Relaxed surfaces of CsRb3Cd4Cl12 (Pm)

Miller indices refer to the conventional cell with roughly a = 9.0 Å, b = 4.0 Å, c = 15.1 Å, beta = 90.2°. A slab's termination, or an adsorbate's site, needn't be the most stable one. Unless it was free, the lattice is the bulk crystal's, which may come from another functional.

A (010) slab (12 Cd, 36 Cl, 3 Cs and 9 Rb atoms), relaxed in r2SCAN+rVV10 with the first 20 atoms held:
60
Lattice="8.9608 0 0 0.1032 15.0965 0 0 0 26.4243" pbc="T T F"
Cl 7.46 0.078 12.208
Cl 4.255 1.569 12.208
Rb 0.68 2.641 12.208
Rb 5.139 4.914 12.208
Cl 8.76 6.002 12.208
Cl 2.98 7.573 12.208
Cd 7.492 8.324 12.208
Cl 6.367 10.568 12.208
Cl 2.152 11.979 12.208
Cd 3.162 14.283 12.208
Cl 1.583 0.096 14.217
Cd 5.973 0.944 14.217
Cl 7.064 3.212 14.217
Cl 2.578 4.388 14.217
Cd 1.508 6.663 14.217
Cl 6.03 7.411 14.217
Cl 0.256 9.007 14.217
Rb 3.852 10.089 14.217
Cs 8.365 12.472 14.217
Cl 4.881 13.654 14.217
Cl 6.608 10.19 7.623
Cl 2.369 12.375 7.645
Cl 4.014 1.547 8.121
Cl 8.552 6.027 8.116
Cl 7.372 0.208 8.204
Rb 0.568 2.603 8.179
Rb 5.029 4.993 8.152
Cl 2.933 7.479 8.249
Cd 7.622 8.248 8.54
Cd 3.266 14.387 8.536
Rb 3.908 10.186 9.793
Cs 8.389 12.436 9.757
Cl 6.994 3.321 10.12
Cl 2.528 4.293 10.125
Cd 6.043 0.977 10.187
Cd 1.587 6.639 10.186
Cl 1.475 0.091 10.301
Cl 5.931 7.429 10.288
Cl 0.333 9.056 10.322
Cl 4.954 13.605 10.312
Cl 7.555 0.073 16.133
Cl 4.179 1.629 16.1
Cl 8.674 5.956 16.107
Cl 3.086 7.561 16.125
Cd 7.418 8.371 16.232
Cd 3.092 14.235 16.237
Cl 6.434 10.698 16.341
Cl 2.204 11.859 16.349
Rb 0.68 2.681 16.603
Rb 5.152 4.883 16.6
Cd 5.856 0.86 17.885
Cd 1.393 6.737 17.882
Cl 1.63 0.002 18.155
Cl 6.12 7.535 18.205
Cl 0.533 8.988 18.305
Rb 3.965 9.956 18.286
Cl 5.072 13.708 18.277
Cs 8.5 12.534 18.411
Cl 6.845 2.846 18.741
Cl 2.391 4.752 18.722

A (011) slab (12 Cd, 36 Cl, 3 Cs and 9 Rb atoms), relaxed in r2SCAN+rVV10 with the first 24 atoms held:
60
Lattice="8.9608 0 0 0.1032 15.622 0 0 0 27.7254" pbc="T T F"
Cl 6.367 10.73 11.721
Cl 7.064 3.104 11.77
Cl 2.578 4.24 12.073
Cl 2.152 12.092 12.084
Cd 1.508 6.439 12.658
Cd 3.162 14.32 12.676
Cl 6.03 7.161 12.85
Cl 7.563 15.181 12.905
Cl 4.255 0.999 13.289
Cl 0.256 8.704 13.261
Rb 3.852 9.75 13.539
Rb 0.68 2.035 13.565
Rb 5.139 4.232 14.149
Cs 8.365 12.053 14.152
Cl 8.76 5.284 14.429
Cl 4.881 13.195 14.456
Cl 2.98 6.801 14.833
Cl 1.686 14.682 14.851
Cd 7.492 7.527 15.026
Cd 6.076 15.501 15.069
Cl 6.367 9.696 15.603
Cl 7.064 2.071 15.653
Cl 2.578 3.207 15.955
Cl 2.152 11.059 15.966
Cl 2.316 5.557 7.892
Cl 2.468 13.435 7.856
Cl 6.004 8.191 9.015
Cl 7.481 0.571 9.058
Cd 1.402 7.364 9.148
Cd 3.291 15.244 9.179
Cl 0.436 9.6 9.325
Cl 4.1 1.883 9.362
Rb 3.866 10.789 9.54
Rb 0.709 3.031 9.575
Cs 8.465 13.044 9.925
Rb 5.051 5.249 10.019
Cl 8.655 6.161 10.653
Cl 4.993 14.058 10.697
Cl 3.074 7.782 11.039
Cl 1.486 0.018 11.051
Cd 6.078 0.892 11.121
Cd 7.394 8.539 11.077
Cd 1.605 5.423 16.602
Cd 3.064 13.305 16.608
Cl 5.95 6.182 16.658
Cl 7.638 14.197 16.719
Cl 0.359 7.84 17.021
Cl 4.154 0.14 17.05
Rb 0.572 1.038 17.698
Rb 3.982 8.723 17.672
Rb 5.167 3.247 18.159
Cs 8.388 11.067 18.272
Cl 8.618 4.384 18.368
Cl 4.998 12.306 18.393
Cd 7.636 6.613 18.537
Cd 5.927 14.56 18.586
Cl 3.01 5.797 18.65
Cl 1.664 13.722 18.652
Cl 6.746 0.731 19.863
Cl 6.67 8.35 19.852

A (101) slab (8 Cd, 24 Cl, 2 Cs and 6 Rb atoms), relaxed in r2SCAN+rVV10 with the first 18 atoms held:
40
Lattice="4.0177 0 0 0 17.5031 0 0 0 31.6377" pbc="T T F"
Cd 0 7.985 12.673
Cl 0 5.329 12.78
Cd 0 15.177 13.63
Cs 0 1.91 13.799
Cl 2.009 7.945 14.403
Cl 2.009 16.676 14.474
Rb 2.009 11.331 14.92
Cl 0 13.773 15.719
Cl 2.009 3.726 15.919
Rb 0 6.216 16.429
Cl 0 9.628 16.951
Cl 0 0.718 17.144
Rb 2.009 15.569 17.652
Cd 2.009 2.249 17.956
Cl 2.009 12.224 18.594
Cd 2.009 9.581 18.675
Cl 2.009 7.075 18.84
Cl 0 3.661 19.12
Cl 2.009 16.764 8.179
Rb 0 1.59 8.908
Cl 0 5.017 9.202
Cl 0 13.625 9.335
Cd 2.009 15.235 10.109
Rb 2.009 11.233 10.178
Cd 2.009 5.077 10.862
Cl 2.009 7.775 10.855
Cl 2.009 2.554 11.175
Cl 0 16.584 11.381
Cl 2.009 13.774 12.412
Cl 0 10.51 12.496
Cl 0 15.01 20.106
Cl 2.009 0.848 20.18
Cl 0 9.809 20.502
Cd 0 12.496 20.479
Cd 0 2.193 21.448
Cs 0 6.371 21.407
Cl 2.009 3.775 22.23
Cl 2.009 12.544 22.152
Rb 2.009 15.873 22.465
Cl 0 0.636 23.36

A (10-1) slab (8 Cd, 24 Cl, 2 Cs and 6 Rb atoms), relaxed in r2SCAN+rVV10 with the first 19 atoms held:
40
Lattice="4.0177 0 0 0 17.6085 0 0 0 31.6783" pbc="T T F"
Cl 2.009 7.953 12.592
Cl 0 11.218 12.574
Cd 0 13.725 12.806
Cl 0 16.386 13.01
Cd 0 6.507 13.717
Rb 0 2.363 13.963
Cl 2.009 4.97 14.511
Cl 2.009 13.702 14.527
Rb 2.009 10.382 15.077
Cl 0 7.907 15.806
Cl 2.009 0.658 15.872
Cs 0 15.605 16.606
Cl 0 3.539 17.209
Cl 0 12.098 17.161
Rb 2.009 6.138 17.73
Cd 2.009 2.003 17.993
Cl 2.009 9.461 18.695
Cd 2.009 12.119 18.895
Cl 0 0.529 19.119
Cl 2.009 5.156 8.239
Cs 0 2.616 9.003
Cl 0 8.211 9.498
Cl 0 16.762 9.472
Cd 2.009 6.589 10.234
Rb 2.009 10.596 10.259
Cl 2.009 14.002 11.003
Cd 2.009 16.719 11.142
Cl 0 5.172 11.444
Cl 2.009 1.626 11.552
Cl 2.009 14.643 19.179
Cl 0 6.644 20.195
Cl 2.009 3.293 20.264
Cd 0 9.161 20.586
Cl 0 11.861 20.688
Rb 0 15.495 21.423
Cd 0 1.908 21.489
Cl 2.009 0.28 22.222
Cl 2.009 9.082 22.254
Rb 2.009 5.742 22.548
Cl 0 3.438 23.416

A (001) slab (4 Cd, 12 Cl, 1 Cs and 3 Rb atoms), relaxed in r2SCAN+rVV10 with the first 10 atoms held:
20
Lattice="4.0177 0 0 0 8.9608 0 0 0 31.4949" pbc="T T F"
Cl 0 2.578 12.5
Rb 2.009 5.139 13.026
Cl 2.009 8.76 14.114
Cd 0 1.508 14.775
Cl 0 6.03 15.523
Cl 2.009 2.98 15.685
Cd 2.009 7.492 16.436
Cl 0 0.256 17.119
Rb 0 3.852 18.201
Cl 2.009 6.367 18.68
Cl 2.009 7.334 8.217
Cd 0 5.976 9.243
Cl 2.009 4.271 9.656
Rb 2.009 0.716 10.732
Cl 0 7.189 11.454
Cl 2.009 1.93 19.875
Cs 0 8.243 20.686
Cl 0 4.818 21.646
Cd 2.009 3.124 22.088
Cl 0 1.824 23.181
